Relaxed structures from a DFT study of a vacancy of N at the 180° domain wall on (21-30) in wurtzite AlN

They can include metastable forms and reference structures, such as a clean host or a free molecule. Learned potentials proposed many of the starting structures, and made any amorphous part.

The defect with the wall at one place (Al108N107, charge +1), relaxed in r2SCAN+rVV10:
215
Lattice="9.8285 0 0 0 8.3758 0 -0.0001 2.9919 28.0527" pbc="T T T"
N 2.596 0.243 0.38
N 7.51 0.243 0.38
Al 4.521 0.256 0.386
Al 9.435 0.256 0.386
N 0.138 2.026 0.727
Al 2.063 2.013 0.728
N 5.053 2.027 0.727
Al 6.977 2.013 0.728
N 2.593 5.635 1.421
Al 4.522 5.639 1.427
N 7.508 5.635 1.421
Al 9.436 5.639 1.427
N 0.152 7.425 1.748
Al 2.046 7.418 1.737
N 5.066 7.425 1.749
Al 6.961 7.418 1.737
N 2.607 2.64 2.439
Al 4.504 2.64 2.431
N 7.521 2.64 2.439
Al 9.419 2.64 2.431
N 0.15 4.429 2.785
Al 2.049 4.433 2.774
N 5.064 4.43 2.786
Al 6.963 4.433 2.774
N 2.604 8.023 3.473
Al 4.505 8.026 3.472
N 7.518 8.023 3.473
Al 9.42 8.026 3.471
N 0.147 1.443 3.82
Al 2.05 1.44 3.814
N 5.061 1.443 3.82
Al 6.964 1.44 3.814
N 2.604 5.03 4.511
Al 4.506 5.03 4.507
N 7.518 5.03 4.511
Al 9.42 5.03 4.506
Al 2.051 6.825 4.846
Al 6.965 6.825 4.846
N 0.147 6.825 4.855
N 5.061 6.825 4.856
N 2.604 2.04 5.548
Al 4.507 2.04 5.539
N 7.518 2.04 5.548
Al 9.421 2.04 5.538
N 0.147 3.834 5.893
Al 2.05 3.834 5.882
N 5.061 3.834 5.894
Al 6.963 3.834 5.882
N 2.604 7.424 6.583
Al 4.506 7.425 6.574
N 7.518 7.424 6.584
Al 9.42 7.425 6.571
N 0.146 0.843 6.929
Al 2.049 0.842 6.918
N 5.06 0.843 6.93
Al 6.963 0.842 6.918
N 2.603 4.433 7.62
Al 4.505 4.433 7.61
N 7.517 4.433 7.621
Al 9.419 4.433 7.607
N 0.147 6.227 7.964
Al 2.051 6.227 7.952
N 5.059 6.228 7.967
Al 6.961 6.227 7.952
Al 4.505 1.442 8.645
Al 9.419 1.443 8.641
N 2.602 1.441 8.657
N 7.517 1.441 8.657
N 0.145 3.237 9.002
Al 2.049 3.235 8.986
N 5.059 3.236 9.003
Al 6.96 3.235 8.986
N 2.601 6.826 9.695
Al 4.505 6.828 9.681
N 7.516 6.826 9.696
Al 9.416 6.833 9.666
N 0.145 8.621 10.039
Al 2.05 8.621 10.025
N 5.058 8.622 10.04
Al 6.958 8.622 10.025
N 2.602 3.835 10.727
Al 4.505 3.833 10.717
N 7.515 3.835 10.728
Al 9.413 3.834 10.709
N 0.148 5.627 11.069
Al 2.053 5.625 11.055
N 5.054 5.63 11.08
Al 6.955 5.625 11.056
Al 9.415 9.222 11.745
N 2.6 9.22 11.768
Al 4.506 9.217 11.757
N 7.516 9.221 11.769
N 0.149 2.644 12.107
Al 2.054 2.638 12.091
N 5.056 2.64 12.115
Al 6.955 2.641 12.093
Al 9.406 6.288 12.725
N 2.578 6.221 12.807
Al 4.503 6.227 12.795
N 7.53 6.222 12.805
N 0.147 8.029 13.149
Al 2.052 8.03 13.143
N 5.054 8.015 13.146
Al 6.953 8.028 13.142
N 2.585 3.244 13.835
Al 4.503 3.233 13.838
N 7.537 3.25 13.836
Al 9.412 3.16 13.825
Al 2.09 5.029 14.187
N 5.057 5.028 14.182
Al 6.958 5.032 14.185
N 2.61 8.62 14.87
Al 4.505 8.623 14.88
N 7.52 8.623 14.868
Al 9.41 8.622 14.884
N 0.141 2.03 15.202
Al 2.073 2.026 15.204
N 5.046 2.035 15.194
Al 6.972 2.031 15.199
N 2.565 5.635 15.892
N 7.542 5.641 15.876
Al 4.514 5.651 15.896
Al 9.446 5.673 15.957
N 0.148 7.432 16.234
Al 2.072 7.425 16.243
N 5.05 7.416 16.235
Al 6.975 7.416 16.236
Al 0.245 2.643 17.02
N 2.165 2.634 16.998
Al 5.15 2.649 17.011
N 7.077 2.636 16.993
N 4.617 4.424 17.337
N 9.541 4.416 17.348
Al 2.695 4.399 17.366
Al 7.609 4.398 17.356
N 2.169 8.027 18.037
N 7.083 8.025 18.03
Al 0.245 8.036 18.068
Al 5.154 8.03 18.056
Al 2.718 9.81 18.372
N 4.611 9.817 18.362
Al 7.625 9.809 18.366
N 9.522 9.817 18.365
N 7.068 5.032 19.047
Al 0.261 5.033 19.075
N 2.154 5.033 19.057
Al 5.17 5.033 19.061
Al 2.715 6.826 19.409
N 4.612 6.822 19.4
Al 7.624 6.826 19.404
N 9.524 6.821 19.4
Al 0.255 10.418 20.108
N 2.156 10.415 20.088
Al 5.17 10.417 20.104
N 7.071 10.414 20.085
Al 2.713 3.831 20.449
N 4.615 3.835 20.432
Al 7.623 3.831 20.445
N 9.526 3.835 20.435
Al 0.254 7.423 21.142
N 2.155 7.422 21.125
Al 5.169 7.423 21.139
N 7.071 7.421 21.123
Al 2.71 9.217 21.48
N 4.613 9.217 21.47
Al 7.623 9.216 21.478
N 9.527 9.217 21.471
Al 0.252 4.431 22.174
N 2.155 4.431 22.162
Al 5.167 4.432 22.171
N 7.069 4.431 22.159
Al 2.71 6.225 22.516
N 4.612 6.225 22.507
Al 7.624 6.225 22.515
N 9.526 6.225 22.508
Al 0.252 9.816 23.209
N 2.155 9.816 23.199
Al 5.166 9.816 23.208
N 7.07 9.815 23.198
Al 2.711 3.234 23.549
N 4.612 3.236 23.543
Al 7.624 3.234 23.547
N 9.526 3.235 23.544
Al 0.253 6.825 24.241
N 2.155 6.822 24.235
Al 5.167 6.825 24.241
N 7.069 6.822 24.234
Al 2.711 8.615 24.582
N 4.613 8.618 24.581
Al 7.625 8.615 24.582
N 9.527 8.617 24.582
Al 0.254 3.832 25.28
N 2.152 3.836 25.269
Al 5.168 3.832 25.28
N 7.066 3.835 25.268
Al 2.712 5.625 25.624
N 4.61 5.625 25.615
Al 7.626 5.625 25.623
N 9.524 5.624 25.616
Al 0.256 9.223 26.318
N 2.15 9.216 26.305
Al 5.17 9.223 26.317
N 7.065 9.216 26.305
Al 2.695 11.002 26.627
N 4.623 11.005 26.633
Al 7.609 11.002 26.627
N 9.537 11.005 26.633
N 2.164 6.238 27.328
N 7.078 6.238 27.327
Al 0.239 6.252 27.326
Al 5.153 6.253 27.326
Al 2.696 8.009 27.669
N 4.62 8.022 27.674
Al 7.61 8.009 27.668
N 9.535 8.022 27.674

The defect with the wall at one place (Al108N107, charge +1), relaxed in r2SCAN+rVV10:
215
Lattice="9.8285 0 0 0 8.3758 0 -0.0001 2.9919 28.0527" pbc="T T T"
N 2.597 0.243 0.38
N 7.511 0.243 0.38
Al 4.521 0.256 0.386
Al 9.435 0.256 0.386
N 0.139 2.026 0.726
Al 2.064 2.012 0.728
N 5.053 2.026 0.727
Al 6.978 2.012 0.728
N 2.594 5.635 1.421
Al 4.522 5.639 1.427
N 7.508 5.635 1.421
Al 9.437 5.639 1.427
N 0.152 7.424 1.748
Al 2.047 7.418 1.737
N 5.067 7.425 1.749
Al 6.961 7.417 1.737
N 2.608 2.64 2.438
Al 4.505 2.639 2.431
N 7.522 2.64 2.439
Al 9.419 2.639 2.43
N 0.151 4.429 2.785
Al 2.049 4.433 2.774
N 5.065 4.429 2.785
Al 6.963 4.433 2.774
N 2.605 8.023 3.472
Al 4.506 8.025 3.472
N 7.519 8.023 3.473
Al 9.42 8.025 3.471
N 0.148 1.442 3.819
Al 2.05 1.44 3.814
N 5.062 1.443 3.82
Al 6.965 1.44 3.814
N 2.605 5.029 4.51
Al 4.507 5.03 4.506
N 7.519 5.029 4.511
Al 9.421 5.03 4.506
Al 2.052 6.824 4.845
Al 6.965 6.824 4.846
N 0.148 6.825 4.854
N 5.062 6.825 4.855
N 2.605 2.039 5.547
Al 4.508 2.04 5.539
N 7.519 2.039 5.547
Al 9.422 2.039 5.537
N 0.148 3.833 5.893
Al 2.051 3.833 5.882
N 5.062 3.834 5.894
Al 6.964 3.833 5.882
N 2.605 7.423 6.582
Al 4.507 7.424 6.573
N 7.519 7.423 6.583
Al 9.421 7.424 6.571
N 0.147 0.842 6.928
Al 2.05 0.842 6.917
N 5.061 0.842 6.929
Al 6.964 0.842 6.917
N 2.604 4.432 7.62
Al 4.506 4.432 7.609
N 7.518 4.432 7.62
Al 9.42 4.432 7.607
N 0.148 6.226 7.963
Al 2.051 6.226 7.951
N 5.061 6.227 7.967
Al 6.962 6.226 7.952
Al 4.506 1.441 8.644
Al 9.42 1.442 8.64
N 2.603 1.44 8.656
N 7.518 1.44 8.657
N 0.146 3.236 9.002
Al 2.05 3.234 8.986
N 5.06 3.236 9.003
Al 6.961 3.234 8.986
N 2.603 6.825 9.693
Al 4.506 6.827 9.68
N 7.517 6.825 9.696
Al 9.417 6.831 9.667
N 0.146 8.619 10.037
Al 2.051 8.62 10.024
N 5.059 8.621 10.038
Al 6.959 8.621 10.024
N 2.603 3.834 10.727
Al 4.506 3.833 10.717
N 7.516 3.834 10.729
Al 9.414 3.832 10.709
N 0.149 5.626 11.069
Al 2.054 5.625 11.053
N 5.057 5.63 11.08
Al 6.958 5.625 11.057
Al 9.415 9.218 11.742
N 2.601 9.219 11.764
Al 4.505 9.217 11.754
N 7.516 9.22 11.767
N 0.148 2.639 12.105
Al 2.054 2.636 12.092
N 5.056 2.638 12.114
Al 6.957 2.639 12.095
Al 9.413 6.275 12.736
N 2.582 6.225 12.804
Al 4.505 6.227 12.795
N 7.532 6.223 12.809
N 0.147 8.027 13.148
Al 2.052 8.034 13.141
N 5.056 8.018 13.144
Al 6.955 8.031 13.142
N 2.583 3.238 13.836
Al 4.504 3.234 13.832
N 7.532 3.244 13.837
Al 9.414 3.169 13.818
Al 2.097 5.028 14.177
N 5.053 5.03 14.182
Al 6.957 5.029 14.178
N 2.604 8.626 14.869
Al 4.504 8.619 14.875
N 7.518 8.626 14.869
Al 9.411 8.615 14.878
N 0.15 2.036 15.218
Al 2.051 2.035 15.233
N 5.059 2.039 15.211
Al 6.955 2.039 15.231
N 2.588 5.626 15.9
Al 4.5 5.634 15.92
N 7.532 5.627 15.9
Al 9.397 5.668 16.023
N 0.142 7.424 16.232
Al 2.073 7.424 16.234
N 5.042 7.414 16.231
Al 6.965 7.424 16.23
N 2.595 2.649 16.928
N 7.508 2.65 16.927
Al 4.52 2.661 16.933
Al 9.428 2.658 16.938
N 0.145 4.427 17.277
Al 2.071 4.414 17.285
N 5.047 4.436 17.27
Al 6.966 4.412 17.282
N 2.167 8.022 18.031
N 7.077 8.019 18.026
Al 0.248 8.042 18.063
Al 5.152 8.034 18.051
Al 2.701 9.792 18.395
N 4.624 9.806 18.377
Al 7.607 9.788 18.394
N 9.535 9.807 18.378
Al 0.246 5.043 19.109
N 2.169 5.037 19.072
Al 5.151 5.043 19.094
N 7.081 5.036 19.068
Al 2.716 6.821 19.406
N 4.609 6.828 19.401
Al 7.625 6.82 19.402
N 9.523 6.827 19.397
Al 0.256 10.418 20.1
N 2.153 10.418 20.091
Al 5.17 10.417 20.099
N 7.068 10.417 20.09
Al 2.714 3.833 20.444
N 4.611 3.831 20.436
Al 7.624 3.834 20.44
N 9.524 3.831 20.438
Al 0.254 7.428 21.143
N 2.155 7.425 21.123
Al 5.169 7.428 21.141
N 7.071 7.424 21.122
Al 2.711 9.217 21.483
N 4.613 9.22 21.471
Al 7.624 9.217 21.483
N 9.527 9.22 21.471
Al 0.254 4.431 22.178
N 2.155 4.431 22.161
Al 5.168 4.431 22.175
N 7.07 4.43 22.16
Al 2.709 6.226 22.514
N 4.613 6.226 22.506
Al 7.623 6.225 22.513
N 9.527 6.226 22.505
Al 0.252 9.817 23.21
N 2.155 9.817 23.2
Al 5.166 9.817 23.209
N 7.069 9.816 23.199
Al 2.711 3.235 23.549
N 4.612 3.236 23.544
Al 7.624 3.235 23.548
N 9.526 3.235 23.545
Al 0.253 6.825 24.241
N 2.155 6.822 24.233
Al 5.167 6.825 24.24
N 7.069 6.822 24.233
Al 2.711 8.615 24.583
N 4.613 8.618 24.581
Al 7.625 8.615 24.582
N 9.527 8.618 24.581
Al 0.254 3.832 25.282
N 2.152 3.836 25.269
Al 5.168 3.832 25.281
N 7.066 3.836 25.269
Al 2.712 5.625 25.623
N 4.61 5.625 25.615
Al 7.626 5.625 25.623
N 9.524 5.625 25.615
Al 0.256 9.223 26.318
N 2.151 9.216 26.306
Al 5.17 9.223 26.318
N 7.065 9.216 26.305
Al 2.695 11.002 26.627
N 4.623 11.005 26.633
Al 7.609 11.002 26.627
N 9.537 11.005 26.633
N 2.164 6.238 27.327
N 7.078 6.238 27.327
Al 0.239 6.252 27.326
Al 5.154 6.252 27.326
Al 2.696 8.009 27.669
N 4.62 8.021 27.674
Al 7.611 8.009 27.669
N 9.535 8.021 27.674
